Relaxed structures: Cmcm BaCu4S3(010) on P42/mmc PtS(112)

2 cells of BaCu4S3(010) on 2 of PtS(112), with [100] along [11-1]; the film is strained by +0.0% and −2.5% in the plane and +2.2% along its normal. The learned potential PET-MAD placed the film on the substrate, for up to three pairs of terminations. DFT then relaxed up to 6 Å on each side of the interface, with the rest of the substrate held and the rest of the film rigid, and the same atoms of each slab alone.

The interface (16 Ba, 64 Cu, 48 Pt and 96 S atoms), relaxed in r2SCAN+rVV10:
224
Lattice="0 7.8512 0 -9.8329 0 0 0 0 64" pbc="T T F"
S -9.753 3.811 6.755
S -4.837 3.811 6.755
S -7.472 7.736 6.766
S -2.556 7.736 6.766
Pt -8.814 1.764 7.07
Pt -3.898 1.764 7.07
Pt -8.405 5.686 7.069
Pt -3.489 5.686 7.069
Pt -6.091 0.463 8.55
Pt -1.175 0.463 8.55
Pt -6.207 4.387 8.547
Pt -1.291 4.387 8.547
S -7.346 2.386 8.649
S -2.43 2.386 8.649
S -4.952 6.31 8.651
S -0.036 6.31 8.651
S -9.823 0.881 10.532
S -4.907 0.881 10.532
S -7.386 4.805 10.531
S -2.47 4.805 10.531
Pt -8.573 2.822 10.557
Pt -3.656 2.822 10.557
Pt -8.638 6.747 10.559
Pt -3.722 6.747 10.559
Pt -6.146 1.308 12.433
Pt -1.229 1.308 12.433
S -4.916 3.27 12.433
S 0 3.27 12.433
Pt -6.146 5.233 12.433
Pt -1.229 5.233 12.433
S -7.375 7.196 12.433
S -2.458 7.196 12.433
S -7.375 1.731 14.35
S -2.458 1.731 14.35
Pt -8.604 3.694 14.35
Pt -3.687 3.694 14.35
S -4.916 5.657 14.35
S 0 5.657 14.35
Pt -8.604 7.62 14.35
Pt -3.687 7.62 14.35
S -4.916 0.192 16.267
S 0 0.192 16.267
Pt -6.146 2.155 16.267
Pt -1.229 2.155 16.267
S -7.375 4.117 16.267
S -2.458 4.117 16.267
Pt -6.146 6.08 16.267
Pt -1.229 6.08 16.267
Pt -8.604 0.615 18.183
Pt -3.687 0.615 18.183
S -4.916 2.578 18.183
S 0 2.578 18.183
Pt -8.604 4.541 18.183
Pt -3.687 4.541 18.183
S -7.375 6.504 18.183
S -2.458 6.504 18.183
S -7.375 1.039 20.1
S -2.458 1.039 20.1
Pt -6.146 3.001 20.1
Pt -1.229 3.001 20.1
S -4.916 4.964 20.1
S 0 4.964 20.1
Pt -6.146 6.927 20.1
Pt -1.229 6.927 20.1
Pt -8.604 1.462 22.016
Pt -3.687 1.462 22.016
S -7.375 3.425 22.016
S -2.458 3.425 22.016
Pt -8.604 5.388 22.016
Pt -3.687 5.388 22.016
S -4.916 7.351 22.016
S 0 7.351 22.016
S -4.929 1.875 23.912
Pt -6.162 3.835 23.924
Pt -1.232 3.835 23.95
S -2.452 5.806 23.926
Pt -1.204 7.755 23.932
S -9.803 1.881 23.962
S -7.382 5.811 23.953
Pt -6.119 7.758 23.976
Pt -3.571 2.347 25.698
S -2.435 0.327 25.807
S -4.897 4.253 25.774
Pt -3.79 6.262 25.758
S -7.345 0.339 25.936
Pt -8.621 2.285 25.936
S -0.002 4.283 25.858
Pt -8.587 6.232 25.889
S -2.316 2.734 27.561
Pt -6.162 4.45 27.678
S -5.08 6.52 27.674
Pt -1.284 0.716 27.783
Pt -1.053 4.63 27.847
S -9.754 6.658 27.882
Pt -6.342 0.587 28.004
S -7.473 2.623 27.956
Ba -3.829 3.293 29.899
Cu -7.321 3.791 29.894
Ba -3.273 7.127 29.913
S -0.778 1.091 30.133
Cu -9.377 6.766 30.081
S -1.209 5 30.252
S -5.718 1.153 30.41
Cu -6.97 7.22 30.563
S -5.84 5.286 30.677
Cu -0.229 3.13 30.868
Cu -1.989 1.596 31.994
S -8.106 3.097 31.964
S -8.613 7.009 32.147
Cu -4.434 1.009 32.447
Cu -2.091 4.982 32.41
Cu -6.928 1.023 32.517
Cu -7.012 5.293 32.634
Cu -9.409 1.308 32.705
Cu -9.413 4.822 32.726
Cu -4.58 5.005 32.655
S -3.417 3 33.185
S -3.359 6.932 33.183
Cu -1.103 7.035 33.771
Cu -5.705 3.023 33.898
Cu -1.099 3.089 33.861
Cu -5.608 7.006 33.966
S -6.425 1.074 34.766
S -0.445 1.13 34.764
S -6.425 5 34.766
S -0.445 5.056 34.764
Ba -3.433 1.103 36.114
Ba -3.433 5.029 36.114
Ba -8.35 3.065 36.335
Ba -8.35 6.991 36.335
S -1.507 3.037 37.681
S -5.359 3.098 37.683
S -5.359 7.023 37.683
S -1.507 6.962 37.681
Cu -6.085 1.147 38.517
Cu -0.779 1.063 38.514
Cu -0.779 4.989 38.514
Cu -6.085 5.073 38.517
S -8.349 1.097 39.013
S -8.349 5.022 39.013
Cu -4.63 2.946 39.814
Cu -2.212 3.175 39.826
Cu -4.63 6.872 39.814
Cu -2.212 7.1 39.826
Cu -9.547 2.944 39.923
Cu -7.129 3.182 39.917
Cu -9.547 6.869 39.923
Cu -7.129 7.108 39.917
S -3.432 1.101 40.722
S -3.432 5.026 40.722
Cu -5.693 1.065 41.227
Cu -1.167 1.141 41.222
Cu -5.693 4.99 41.227
Cu -1.167 5.066 41.222
S -6.425 3.037 42.057
S -0.445 3.093 42.056
S -6.425 6.963 42.057
S -0.445 7.018 42.056
Ba -3.433 3.066 43.405
Ba -3.433 6.991 43.405
Ba -8.35 1.103 43.626
Ba -8.35 5.028 43.626
S -5.359 1.135 44.974
S -1.507 1.074 44.972
S -1.507 5 44.972
S -5.359 5.06 44.974
Cu -0.779 3.026 45.805
Cu -6.085 3.11 45.808
Cu -6.085 7.035 45.808
Cu -0.779 6.951 45.805
S -8.349 3.059 46.304
S -8.349 6.985 46.304
Cu -4.63 0.984 47.106
Cu -2.212 1.212 47.117
Cu -4.63 4.909 47.106
Cu -2.212 5.138 47.117
Cu -9.547 0.981 47.214
Cu -7.129 1.219 47.208
Cu -9.547 4.907 47.214
Cu -7.129 5.145 47.208
S -3.432 3.063 48.013
S -3.432 6.989 48.013
Cu -5.693 3.027 48.518
Cu -1.167 3.103 48.513
Cu -5.693 6.953 48.518
Cu -1.167 7.029 48.513
S -6.425 1.074 49.349
S -0.445 1.13 49.347
S -6.425 5 49.349
S -0.445 5.056 49.347
Ba -3.433 1.103 50.696
Ba -3.433 5.029 50.696
Ba -8.35 3.065 50.917
Ba -8.35 6.991 50.917
S -1.507 3.037 52.264
S -5.359 3.098 52.265
S -5.359 7.023 52.265
S -1.507 6.962 52.264
Cu -6.105 1.145 53.179
Cu -0.763 1.065 53.177
Cu -0.763 4.991 53.177
Cu -6.105 5.071 53.179
S -8.347 1.09 53.871
S -8.347 5.016 53.871
Cu -4.642 3.053 54.376
Cu -2.188 3.065 54.393
Cu -4.642 6.978 54.376
Cu -2.188 6.99 54.393
Cu -9.567 2.971 54.679
Cu -7.094 3.156 54.685
Cu -9.567 6.897 54.679
Cu -7.094 7.082 54.685
S -3.427 1.097 54.875
S -3.427 5.022 54.875
Cu -5.369 1.093 55.958
Cu -1.487 1.101 55.959
Cu -5.369 5.019 55.958
Cu -1.487 5.027 55.959
S -0.704 3.064 56.749
S -0.704 6.99 56.749
S -6.143 3.055 56.76
S -6.143 6.981 56.76
Ba -8.343 1.098 57.325
Ba -8.343 5.023 57.325

The strained slab of Cmcm BaCu4S3(010) alone (16 Ba, 64 Cu and 48 S atoms), relaxed in r2SCAN+rVV10:
128
Lattice="0 7.8512 0 -9.8329 0 0 0 0 40.96" pbc="T T F"
Ba -3.472 3.059 6.733
Ba -3.472 6.984 6.731
S -5.688 1.1 7.236
S -1.254 1.091 7.234
S -5.689 5.025 7.244
S -1.252 5.016 7.23
Cu -6.481 3.061 8.002
Cu -0.465 3.054 8.004
Cu -6.48 6.992 8.003
Cu -0.467 6.977 8.008
S -8.388 3.058 9.133
S -8.388 6.984 9.133
Cu -4.71 1.051 9.322
Cu -2.228 1.145 9.32
Cu -4.702 4.982 9.326
Cu -2.222 5.078 9.318
Cu -9.617 1.09 9.608
Cu -7.155 1.1 9.607
Cu -9.611 5.014 9.611
Cu -7.149 5.025 9.603
S -3.472 3.06 10.075
S -3.472 6.986 10.079
Cu -5.715 3.033 10.826
Cu -1.231 3.091 10.825
Cu -5.718 6.959 10.827
Cu -1.227 7.017 10.825
S -6.464 1.071 11.731
S -0.484 1.127 11.729
S -6.464 4.997 11.731
S -0.484 5.053 11.729
Ba -3.472 1.1 13.079
Ba -3.472 5.026 13.079
Ba -8.389 3.063 13.3
Ba -8.389 6.988 13.3
S -1.546 3.034 14.646
S -5.399 3.095 14.648
S -5.399 7.021 14.648
S -1.546 6.96 14.646
Cu -6.124 1.144 15.482
Cu -0.818 1.06 15.479
Cu -0.818 4.986 15.479
Cu -6.124 5.07 15.482
S -8.388 1.094 15.977
S -8.388 5.019 15.977
Cu -4.67 2.944 16.779
Cu -2.251 3.172 16.791
Cu -4.67 6.869 16.779
Cu -2.251 7.098 16.791
Cu -9.586 2.941 16.888
Cu -7.168 3.179 16.882
Cu -9.586 6.867 16.888
Cu -7.168 7.105 16.882
S -3.471 1.098 17.687
S -3.471 5.023 17.687
Cu -5.732 1.062 18.191
Cu -1.206 1.138 18.187
Cu -5.732 4.987 18.191
Cu -1.206 5.064 18.187
S -6.464 3.034 19.022
S -0.484 3.09 19.02
S -6.464 6.96 19.022
S -0.484 7.016 19.02
Ba -3.472 3.063 20.37
Ba -3.472 6.989 20.37
Ba -8.389 1.1 20.591
Ba -8.389 5.025 20.591
S -5.399 1.132 21.939
S -1.546 1.071 21.937
S -1.546 4.997 21.937
S -5.399 5.058 21.939
Cu -0.818 3.023 22.77
Cu -6.124 3.107 22.773
Cu -0.818 6.949 22.77
Cu -6.124 7.033 22.773
S -8.388 3.057 23.269
S -8.388 6.982 23.269
Cu -4.67 0.981 24.071
Cu -2.251 1.209 24.082
Cu -4.67 4.907 24.071
Cu -2.251 5.135 24.082
Cu -9.586 0.978 24.179
Cu -7.168 1.216 24.173
Cu -9.586 4.904 24.179
Cu -7.168 5.142 24.173
S -3.471 3.061 24.978
S -3.471 6.986 24.978
Cu -5.732 3.025 25.483
Cu -1.206 3.101 25.478
Cu -5.732 6.95 25.483
Cu -1.206 7.026 25.478
S -6.464 1.071 26.313
S -0.484 1.127 26.312
S -6.464 4.997 26.313
S -0.484 5.053 26.312
Ba -3.472 1.1 27.661
Ba -3.472 5.026 27.661
Ba -8.389 3.063 27.882
Ba -8.389 6.988 27.882
S -1.546 3.034 29.229
S -5.399 3.095 29.23
S -5.399 7.021 29.23
S -1.546 6.96 29.229
Cu -6.144 1.143 30.144
Cu -0.802 1.062 30.142
Cu -0.802 4.988 30.142
Cu -6.144 5.068 30.144
S -8.386 1.087 30.836
S -8.386 5.013 30.836
Cu -4.681 3.05 31.341
Cu -4.681 6.976 31.341
Cu -2.227 3.062 31.358
Cu -2.227 6.987 31.358
Cu -9.606 2.968 31.644
Cu -7.133 3.154 31.65
Cu -9.606 6.894 31.644
Cu -7.133 7.079 31.65
S -3.466 1.094 31.84
S -3.466 5.02 31.84
Cu -5.408 1.091 32.923
Cu -1.526 1.099 32.924
Cu -5.408 5.016 32.923
Cu -1.526 5.024 32.924
S -6.182 3.053 33.725
S -0.743 3.062 33.714
S -6.182 6.978 33.725
S -0.743 6.987 33.714
Ba -8.382 1.095 34.29
Ba -8.382 5.021 34.29
